Relaxed crystal structures

BiS2 (C2/m), relaxed in r2SCAN+D4:
{"group": "C2/m", "cell": {"a": 15.838, "b": 4.027, "c": 11.47, "beta": 127.41}, "sites": [["Bi", "4i", 0.1063, 0, 0.3873], ["Bi", "4i", 0.2022, 0, 0.1029], ["S", "4i", 0.157, 0, 0.8421], ["S", "4i", 0.2874, 0, 0.6507], ["S", "4i", 0.4227, 0, 0.4643], ["S", "4i", 0.4643, 0, 0.0516]]}

Bi3AsTe6 (R3m), relaxed in r2SCAN+D4:
{"group": "R3m", "cell": {"a": 4.31, "c": 62.596}, "sites": [["Bi", "3a", 0, 0, 0], ["Bi", "3a", 0, 0, 0.1061], ["Bi", "3a", 0, 0, 0.5061], ["As", "3a", 0, 0, 0.6053], ["Te", "3a", 0, 0, 0.2008], ["Te", "3a", 0, 0, 0.3], ["Te", "3a", 0, 0, 0.4115], ["Te", "3a", 0, 0, 0.695], ["Te", "3a", 0, 0, 0.8061], ["Te", "3a", 0, 0, 0.9154]]}

Bi2Te3 (R-3m), relaxed in rev-vdW-DF2:
{"group": "R-3m", "cell": {"a": 4.421, "c": 30.919}, "sites": [["Bi", "6c", 0, 0, 0.3995], ["Te", "3a", 0, 0, 0], ["Te", "6c", 0, 0, 0.2111]]}

AuSeO3 (P-1), relaxed in r2SCAN+D4:
{"group": "P-1", "cell": {"a": 4.469, "b": 4.834, "c": 7.413, "alpha": 80.78, "beta": 79.9, "gamma": 87.26}, "sites": [["Au", "1a", 0, 0, 0], ["Au", "1b", 0, 0, 0.5], ["Se", "2i", 0.4594, 0.613, 0.2467], ["O", "2i", 0.1809, 0.6341, 0.1071], ["O", "2i", 0.2646, 0.6661, 0.4545], ["O", "2i", 0.3893, 0.0539, 0.8206]]}
